Relaxed structures: Im-3m Li(100) on Pm-3m ZrRh3(100)

5 cells of Li(100) on 4 of ZrRh3(100), with [012] along [010]; the film is strained by +1.0% and +1.0% in the plane and −1.4% along its normal. The learned potential PET-MAD placed the film on the substrate, for up to three pairs of terminations. DFT then relaxed up to 6 Å on each side of the interface, with the rest of the substrate held and the rest of the film rigid, and the same atoms of each slab alone.

The interface (Li35Rh36Zr12), relaxed in r2SCAN+rVV10:
83
Lattice="7.8438 0 0 0 7.8438 0 0 0 34.56" pbc="T T F"
Rh 1.961 1.96 6.881
Rh 5.883 1.96 6.881
Rh 1.961 5.882 6.881
Rh 5.883 5.882 6.881
Zr 0.001 3.921 6.955
Zr 3.923 3.921 6.955
Zr 0.001 7.843 6.955
Zr 3.923 7.843 6.955
Rh 1.96 0 8.798
Rh 5.882 0 8.798
Rh -0.001 1.96 8.798
Rh 3.921 1.96 8.798
Rh 1.96 3.921 8.798
Rh 5.882 3.921 8.798
Rh -0.001 5.882 8.798
Rh 3.921 5.882 8.798
Zr 3.92 0.001 10.783
Zr 7.842 0.001 10.783
Rh 1.961 1.961 10.764
Rh 5.883 1.961 10.764
Zr 3.92 3.923 10.783
Zr 7.842 3.923 10.783
Rh 1.961 5.883 10.764
Rh 5.883 5.883 10.764
Rh 1.96 0.001 12.719
Rh 5.879 0 12.72
Rh 3.92 1.961 12.721
Rh 7.843 1.962 12.715
Rh 1.961 3.924 12.718
Rh 5.881 3.924 12.718
Rh 3.921 5.885 12.724
Rh 7.842 5.885 12.715
Zr 7.84 3.93 14.632
Zr 7.839 7.842 14.638
Zr 3.919 0.002 14.662
Rh 1.959 1.96 14.684
Rh 5.882 1.963 14.684
Zr 3.922 3.925 14.654
Rh 1.953 5.883 14.692
Rh 5.891 5.886 14.702
Rh 3.915 5.883 16.546
Rh 1.917 0.015 16.584
Rh 5.897 0.029 16.582
Rh 0.004 1.975 16.599
Rh 3.916 1.972 16.581
Rh 1.934 3.898 16.583
Rh 5.909 3.902 16.583
Rh 0.013 5.886 16.602
Li 3.935 3.937 18.183
Li 5.847 5.9 18.222
Li 3.895 7.837 18.159
Li 7.822 0.009 18.304
Li 0.008 3.935 18.318
Li 2.014 5.862 18.273
Li 1.955 1.952 18.424
Li 5.882 1.977 18.396
Li 3.965 1.951 20.549
Li 7.838 5.928 20.509
Li 5.537 4.46 20.648
Li 5.325 7.467 20.618
Li 2.474 4.241 20.715
Li 2.263 7.397 20.655
Li 7.766 2.001 20.858
Li 2.268 1.257 22.854
Li 5.406 2.826 22.854
Li 0.7 4.395 22.854
Li 3.837 5.964 22.854
Li 6.975 7.532 22.854
Li 4.62 0.476 24.515
Li 7.757 2.045 24.515
Li 3.051 3.613 24.515
Li 6.188 5.182 24.515
Li 1.482 6.751 24.515
Li 2.266 1.266 26.158
Li 5.404 2.835 26.158
Li 0.697 4.404 26.158
Li 3.835 5.973 26.158
Li 6.972 7.541 26.158
Li 4.616 0.484 27.978
Li 7.753 2.052 27.978
Li 3.047 3.621 27.978
Li 6.184 5.19 27.978
Li 1.478 6.759 27.978

The strained slab of Im-3m Li(100) alone (Li35), relaxed in r2SCAN+rVV10:
35
Lattice="7.8438 0 0 0 7.8438 0 0 0 24" pbc="T T F"
Li 4.536 0.552 6.79
Li 7.676 2.124 6.793
Li 2.965 3.694 6.788
Li 6.105 5.258 6.789
Li 1.4 6.827 6.79
Li 2.186 1.337 8.644
Li 5.32 2.904 8.644
Li 0.614 4.473 8.644
Li 3.754 6.04 8.642
Li 6.892 7.609 8.644
Li 4.539 0.545 10.331
Li 7.676 2.115 10.329
Li 2.969 3.686 10.333
Li 6.105 5.253 10.332
Li 1.402 6.823 10.331
Li 2.186 1.329 12
Li 5.324 2.898 12
Li 0.618 4.466 12
Li 3.755 6.035 12
Li 6.893 7.604 12
Li 4.538 0.547 13.661
Li 7.675 2.116 13.661
Li 2.969 3.685 13.661
Li 6.106 5.254 13.661
Li 1.4 6.822 13.661
Li 2.184 1.338 15.303
Li 5.322 2.907 15.303
Li 0.615 4.476 15.303
Li 3.753 6.044 15.303
Li 6.89 7.613 15.303
Li 4.534 0.555 17.124
Li 7.671 2.124 17.124
Li 2.965 3.693 17.124
Li 6.102 5.261 17.124
Li 1.396 6.83 17.124

The interface (Li35Rh36Zr12), relaxed in r2SCAN+rVV10:
83
Lattice="7.8438 0 0 0 7.8438 0 0 0 34.56" pbc="T T F"
Rh 0.002 1.96 6.51
Rh 3.924 1.96 6.51
Rh 1.963 3.916 6.51
Rh 5.885 3.916 6.51
Rh 0.002 5.882 6.51
Rh 3.924 5.882 6.51
Rh 1.963 7.838 6.51
Rh 5.885 7.838 6.51
Rh 1.961 1.96 8.331
Rh 5.883 1.96 8.331
Rh 1.961 5.881 8.331
Rh 5.883 5.881 8.331
Zr 0.001 0.001 8.357
Zr 3.923 0.001 8.357
Zr 0.001 3.923 8.357
Zr 3.923 3.923 8.357
Rh 0.001 1.96 10.302
Rh 3.922 1.96 10.302
Rh 1.961 3.919 10.302
Rh 5.883 3.919 10.302
Rh 0.001 5.881 10.302
Rh 3.922 5.881 10.302
Rh 1.961 7.841 10.302
Rh 5.883 7.841 10.302
Rh 1.961 1.96 12.226
Rh 5.883 1.959 12.225
Rh 1.96 5.88 12.224
Rh 5.884 5.881 12.224
Zr 0 0 12.27
Zr 3.922 0.001 12.267
Zr 0.001 3.919 12.271
Zr 3.922 3.918 12.27
Rh 5.882 0.004 14.213
Rh 0.002 1.959 14.221
Rh 3.919 1.955 14.215
Rh 1.96 3.925 14.219
Rh 5.884 3.918 14.219
Rh 3.925 5.886 14.207
Rh 7.842 5.885 14.216
Rh 1.963 7.837 14.212
Zr 0.002 3.934 16.019
Zr 3.923 3.941 16.001
Zr 0.01 7.834 16.019
Zr 3.915 7.816 16.034
Rh 1.971 1.952 16.235
Rh 5.872 1.955 16.243
Rh 5.889 5.898 16.238
Rh 1.965 5.878 16.258
Li 7.579 1.952 18.246
Li 4.112 1.956 18.27
Li 1.989 3.644 18.313
Li 5.86 4.234 18.301
Li 0.275 5.922 18.43
Li 1.971 0.4 18.536
Li 5.888 7.534 18.489
Li 3.551 5.857 18.553
Li 5.694 2.288 20.374
Li 0.236 3.699 20.438
Li 0.164 0.796 21.028
Li 5.784 5.304 21.03
Li 4.162 0.015 21.148
Li 3.004 3.118 21.175
Li 1.65 6.097 21.156
Li 2.16 0.758 23.161
Li 5.298 2.327 23.161
Li 0.591 3.896 23.161
Li 3.729 5.465 23.161
Li 6.866 7.033 23.161
Li 7.649 1.545 24.822
Li 2.942 3.114 24.822
Li 6.08 4.683 24.822
Li 1.374 6.252 24.822
Li 4.511 7.821 24.822
Li 2.158 0.767 26.464
Li 5.295 2.336 26.464
Li 0.589 3.905 26.464
Li 3.727 5.474 26.464
Li 6.864 7.042 26.464
Li 7.645 1.553 28.285
Li 2.939 3.122 28.285
Li 6.076 4.691 28.285
Li 1.37 6.259 28.285
Li 4.507 7.828 28.285
